Relaxed crystal structures

Lu2V2O7 (Fd-3m), relaxed in r2SCAN:
{"group": "Fd-3m", "origin": 2, "cell": {"a": 9.898}, "sites": [["Lu", "16c", 0, 0, 0], ["V", "16d", 0.5, 0.5, 0.5], ["O", "8a", 0.125, 0.125, 0.125], ["O", "48f", 0.418, 0.125, 0.125]]}

Y2Ti2O7 (Fd-3m), relaxed in SCAN:
{"group": "Fd-3m", "origin": 2, "cell": {"a": 10.084}, "sites": [["Y", "16c", 0, 0, 0], ["Ti", "16d", 0.5, 0.5, 0.5], ["O", "8a", 0.125, 0.125, 0.125], ["O", "48f", 0.4205, 0.125, 0.125]]}
